Relaxed surfaces of NiHg3 (P-3m1)

Miller indices refer to the conventional cell with roughly a = 4.3 Å, c = 5.2 Å. A slab's termination, or an adsorbate's site, needn't be the most stable one. Unless it was free, the lattice is the bulk crystal's, which may come from another functional.

A (10-10) slab (9 Hg and 3 Ni atoms), relaxed in r2SCAN:
12
Lattice="4.3811 0 0 0 5.1939 0 0 0 24.2576" pbc="T T F"
Hg 0 4.246 7.201
Hg 2.191 2.434 8.255
Ni 2.191 5.046 8.371
Hg 0 0.835 9.617
Hg 2.191 4.291 10.88
Ni 0 0 12.129
Hg 0 2.597 12.129
Hg 2.191 0.903 13.378
Hg 0 4.359 14.641
Ni 2.191 0.148 15.886
Hg 2.191 2.76 16.002
Hg 0 0.948 17.057
